Relaxed crystal structures

ZrNbN2 (I41/amd), relaxed in r2SCAN:
{"group": "I4_1/amd", "origin": 2, "cell": {"a": 4.501, "c": 8.98}, "sites": [["Zr", "4a", 0, 0.75, 0.125], ["Nb", "4b", 0, 0.25, 0.375], ["N", "8e", 0, 0.25, 0.1257]]}

ZrNbCN (P4/mmm), relaxed in r2SCAN:
{"group": "P4/mmm", "cell": {"a": 3.195, "c": 4.582}, "sites": [["Zr", "1a", 0, 0, 0], ["N", "1c", 0.5, 0.5, 0], ["Nb", "1d", 0.5, 0.5, 0.5], ["C", "1b", 0, 0, 0.5]]}

ZrTaCN (P4/nmm), relaxed in r2SCAN:
{"group": "P4/nmm", "origin": 2, "cell": {"a": 3.194, "c": 9.103}, "sites": [["Zr", "2c", 0.25, 0.25, 0.131], ["C", "2c", 0.25, 0.25, 0.3787], ["Ta", "2c", 0.25, 0.25, 0.6181], ["N", "2c", 0.25, 0.25, 0.8723]]}

ZrNbCN (P4/nmm), relaxed in r2SCAN:
{"group": "P4/nmm", "origin": 2, "cell": {"a": 3.201, "c": 9.187}, "sites": [["Zr", "2c", 0.25, 0.25, 0.1352], ["C", "2c", 0.25, 0.25, 0.3771], ["Nb", "2c", 0.25, 0.25, 0.6135], ["N", "2c", 0.25, 0.25, 0.8787]]}

Zr2Nb2CN3 (P4mm), relaxed in r2SCAN:
{"group": "P4mm", "cell": {"a": 3.189, "c": 9.098}, "sites": [["Zr", "1a", 0, 0, 0.135], ["C", "1a", 0, 0, 0.3806], ["Nb", "1a", 0, 0, 0.6188], ["N", "1a", 0, 0, 0.8766], ["Zr", "1b", 0.5, 0.5, 0.872], ["N", "1b", 0.5, 0.5, 0.626], ["Nb", "1b", 0.5, 0.5, 0.3863], ["N", "1b", 0.5, 0.5, 0.1284]]}

Zr4Nb4C3N5 (P4mm), relaxed in r2SCAN:
{"group": "P4mm", "cell": {"a": 4.519, "c": 9.133}, "sites": [["Zr", "2c", 0.5, 0, 0.135], ["C", "2c", 0.5, 0, 0.3797], ["Nb", "2c", 0.5, 0, 0.6172], ["N", "2c", 0.5, 0, 0.8776], ["Zr", "1a", 0, 0, 0.8719], ["N", "1a", 0, 0, 0.6246], ["Nb", "1a", 0, 0, 0.3832], ["N", "1a", 0, 0, 0.1266], ["Zr", "1b", 0.5, 0.5, 0.8673], ["C", "1b", 0.5, 0.5, 0.6247], ["Nb", "1b", 0.5, 0.5, 0.3889], ["N", "1b", 0.5, 0.5, 0.1256]]}

ZrNbCN (P4/mmm), relaxed in r2SCAN:
{"group": "P4/mmm", "cell": {"a": 3.202, "c": 13.688}, "sites": [["Zr", "1a", 0, 0, 0], ["N", "2g", 0, 0, 0.1704], ["Nb", "2g", 0, 0, 0.3418], ["C", "1b", 0, 0, 0.5], ["N", "1c", 0.5, 0.5, 0], ["Zr", "2h", 0.5, 0.5, 0.1699], ["C", "2h", 0.5, 0.5, 0.3362], ["Nb", "1d", 0.5, 0.5, 0.5]]}

Zr4Nb3VC4N4 (P4mm), relaxed in r2SCAN:
{"group": "P4mm", "cell": {"a": 4.506, "c": 9.139}, "sites": [["Zr", "2c", 0.5, 0, 0.137], ["C", "2c", 0.5, 0, 0.3772], ["Nb", "2c", 0.5, 0, 0.6092], ["N", "2c", 0.5, 0, 0.8765], ["Zr", "1a", 0, 0, 0.8637], ["C", "1a", 0, 0, 0.6174], ["V", "1a", 0, 0, 0.3871], ["N", "1a", 0, 0, 0.1224], ["Zr", "1b", 0.5, 0.5, 0.8645], ["C", "1b", 0.5, 0.5, 0.6206], ["Nb", "1b", 0.5, 0.5, 0.3818], ["N", "1b", 0.5, 0.5, 0.1217]]}

ZrNbCN (P63mc), relaxed in r2SCAN:
{"group": "P6_3mc", "cell": {"a": 3.171, "c": 10.731}, "sites": [["Zr", "2a", 0, 0, 0], ["C", "2b", "1/3", "2/3", 0.1243], ["Nb", "2b", "1/3", "2/3", 0.7448], ["N", "2b", "1/3", "2/3", 0.3735]]}

ZrNbCN (Pnma), relaxed in r2SCAN:
{"group": "Pnma", "cell": {"a": 10.713, "b": 3.173, "c": 5.496}, "sites": [["Zr", "4c", 0.0023, 0.25, 0.2476], ["Nb", "4c", 0.2487, 0.25, 0.9166], ["N", "4c", 0.1249, 0.25, 0.5857], ["C", "4c", 0.374, 0.25, 0.5805]]}
